Relaxed structures: P4/nmm PbClF(001) on Pbca PdSe2(001)

2 cells of PbClF(001) on 1 of PdSe2(001), with [1-10] along [100]; the film is strained by +2.1% and −0.1% in the plane and −1.1% along its normal. The learned potential PET-MAD placed the film on the substrate, for up to three pairs of terminations. DFT then relaxed up to 6 Å on each side of the interface, with the rest of the substrate held and the rest of the film rigid, and the same atoms of each slab alone.

The interface (12 Cl, 12 F, 12 Pb, 12 Pd and 24 Se atoms), relaxed in r2SCAN+rVV10:
72
Lattice="5.7768 0 0 0 5.9009 0 0 0 56" pbc="T T F"
Se 3.528 2.279 6.769
Se 5.144 5.23 6.769
Pd 2.916 0.036 7.554
Pd 5.754 2.988 7.559
Se 0.643 0.716 8.213
Se 2.252 3.667 8.214
Se 3.531 0.692 10.58
Se 5.135 3.641 10.581
Pd 0 0 11.285
Pd 2.888 2.95 11.285
Se 0.646 2.25 12.007
Se 2.242 5.2 12.007
Se 3.534 2.25 14.436
Se 5.131 5.2 14.436
Pd 2.888 0 15.157
Pd 0 2.95 15.157
Se 0.646 0.701 15.879
Se 2.242 3.651 15.879
Se 3.534 0.701 18.308
Se 5.131 3.651 18.308
Pd 0 0 19.03
Pd 2.888 2.95 19.03
Se 0.646 2.25 19.752
Se 2.242 5.2 19.752
Se 3.534 2.25 22.181
Se 5.131 5.2 22.181
Pd 2.888 0 22.902
Pd 0 2.95 22.902
Se 0.646 0.7 23.619
Se 2.242 3.651 23.619
Se 3.54 0.73 26.022
Se 5.117 3.68 26.022
Pd 0.005 0.034 26.708
Pd 2.875 2.984 26.708
Se 0.632 2.274 27.45
Se 2.248 5.225 27.45
Cl 2.967 2.213 29.945
Cl 5.696 5.162 29.945
Pb 5.763 2.276 30.984
Pb 2.897 5.226 30.984
F 1.446 0.767 32.434
F 4.33 0.764 32.432
F 1.441 3.717 32.433
F 4.333 3.715 32.431
Pb 2.881 2.25 33.895
Pb 0.006 5.199 33.894
Cl 5.776 2.241 34.914
Cl 2.888 5.192 34.914
Cl 2.89 2.242 37.044
Cl 0.002 5.193 37.044
Pb 0 2.243 38.074
Pb 2.889 5.194 38.074
F 1.443 0.763 39.538
F 4.332 0.767 39.537
F 1.444 3.717 39.537
F 4.331 3.714 39.538
Pb 2.888 2.246 41
Pb 0 5.196 41
Cl 5.776 2.241 42.029
Cl 2.888 5.192 42.029
Cl 2.89 2.242 44.159
Cl 0.002 5.193 44.159
Pb 0.001 2.248 45.21
Pb 2.889 5.198 45.21
F 1.447 0.769 46.665
F 4.336 0.77 46.674
F 1.448 3.72 46.674
F 4.335 3.72 46.665
Pb 2.88 2.257 48.142
Pb 5.769 5.208 48.142
Cl 0.003 2.241 49.205
Cl 2.892 5.191 49.205

The strained slab of P4/nmm PbClF(001) alone (12 Cl, 12 F and 12 Pb atoms), relaxed in r2SCAN+rVV10:
36
Lattice="5.7768 0 0 0 5.9009 0 0 0 33.6" pbc="T T F"
Cl 2.893 2.242 7.172
Cl 0.003 5.192 7.171
Pb 5.774 2.251 8.226
Pb 2.884 5.202 8.227
F 1.445 0.77 9.686
F 4.332 0.771 9.684
F 1.444 3.72 9.685
F 4.333 3.719 9.684
Pb 2.887 2.247 11.143
Pb 5.776 5.197 11.142
Cl 0 2.243 12.181
Cl 2.888 5.194 12.181
Cl 2.891 2.245 14.31
Cl 0.003 5.195 14.31
Pb 0.001 2.245 15.34
Pb 2.889 5.196 15.34
F 1.444 0.766 16.805
F 4.333 0.769 16.803
F 1.445 3.719 16.803
F 4.332 3.716 16.805
Pb 2.889 2.248 18.266
Pb 0.001 5.199 18.266
Cl 0 2.243 19.296
Cl 2.888 5.194 19.296
Cl 2.891 2.245 21.425
Cl 0.003 5.195 21.425
Pb 0.001 2.25 22.476
Pb 2.89 5.2 22.476
F 1.448 0.771 23.932
F 4.337 0.772 23.94
F 1.449 3.723 23.94
F 4.336 3.722 23.932
Pb 2.881 2.259 25.409
Pb 5.769 5.21 25.409
Cl 0.004 2.243 26.471
Cl 2.892 5.193 26.471
